Relaxed structures: Ge/Si0.6875Ge0.3125 on Si0.75Ge0.25(001)

Each layer is strained to the substrate's lattice, and an alloy is one quasirandom cell.

A superlattice of the two layers (Ge64Si32), relaxed in r2SCAN:
96
Lattice="7.7584 0 0 0 7.7584 0 0 0 33.8066" pbc="T T T"
Ge 3.869 0.023 0.724
Ge 0.006 3.883 0.705
Ge 3.875 3.86 0.715
Ge 0.011 7.755 0.699
Ge 1.933 0.004 2.169
Ge 1.939 3.876 2.163
Ge 5.821 3.881 2.152
Ge 5.826 7.757 2.151
Ge 1.936 1.941 3.609
Ge 5.823 1.94 3.597
Ge 1.939 5.818 3.603
Ge 5.819 5.819 3.598
Ge 3.881 1.94 5.043
Ge 7.756 1.939 5.049
Ge 0 5.819 5.045
Ge 3.88 5.818 5.044
Ge 3.88 0 6.487
Ge 3.881 3.879 6.488
Ge 7.757 3.88 6.49
Ge 7.757 7.757 6.49
Ge 1.94 0 7.932
Ge 5.818 -0.001 7.933
Ge 1.94 3.879 7.932
Ge 5.818 3.879 7.933
Ge 1.94 1.939 9.376
Ge 5.818 1.939 9.375
Ge 1.94 5.819 9.376
Ge 5.818 5.818 9.375
Ge 3.88 1.939 10.82
Ge 7.757 1.938 10.818
Ge 3.88 5.819 10.82
Ge 7.757 5.819 10.818
Ge 3.881 0 12.264
Ge 7.756 0 12.262
Ge 3.879 3.879 12.264
Ge 7.758 3.878 12.259
Ge 5.819 0.001 13.713
Ge 1.936 3.879 13.702
Ge 5.821 3.878 13.706
Ge 1.938 7.758 13.7
Ge 1.936 1.938 15.139
Ge 1.934 5.82 15.141
Ge 5.821 1.944 15.157
Ge 5.823 5.814 15.151
Ge 0.01 1.939 16.602
Ge 3.868 1.96 16.59
Ge 0.004 5.819 16.604
Ge 3.874 5.798 16.583
Si 0.005 0.002 17.996
Si 0.029 3.877 17.989
Si 3.848 3.883 17.989
Ge 3.874 7.754 18.019
Ge 5.817 3.873 19.338
Si 5.856 0.004 19.354
Si 1.938 3.898 19.361
Si 1.902 7.739 19.375
Si 1.909 5.82 20.727
Ge 5.851 5.845 20.748
Ge 1.935 1.937 20.751
Ge 5.824 1.911 20.774
Si 3.874 1.902 22.148
Si 0.029 5.804 22.133
Ge 3.849 5.859 22.125
Si 0.005 1.954 22.154
Si 0.005 3.882 23.48
Ge 3.876 3.858 23.498
Ge 0.007 7.755 23.53
Si 3.872 0.022 23.55
Si 1.96 0.004 24.915
Si 5.799 0.001 24.91
Ge 1.907 3.876 24.909
Ge 5.853 3.88 24.903
Si 1.933 1.914 26.276
Si 5.825 1.919 26.281
Si 1.937 5.845 26.27
Si 5.822 5.841 26.275
Si 0.007 1.924 27.627
Si 3.872 1.956 27.608
Si 0.003 5.835 27.621
Si 3.875 5.803 27.602
Si 0.028 3.879 28.946
Si 0.004 0 28.989
Si 3.85 3.883 28.956
Ge 3.875 7.755 28.993
Si 5.849 0.004 30.343
Si 1.934 3.898 30.328
Ge 5.822 3.873 30.307
Si 1.91 7.739 30.363
Ge 1.935 1.946 31.73
Si 1.907 5.812 31.705
Ge 5.853 5.837 31.728
Ge 5.824 1.919 31.754
Si 0.007 1.943 33.134
Si 3.874 1.938 33.125
Si 0.031 5.814 33.113
Ge 3.848 5.823 33.098
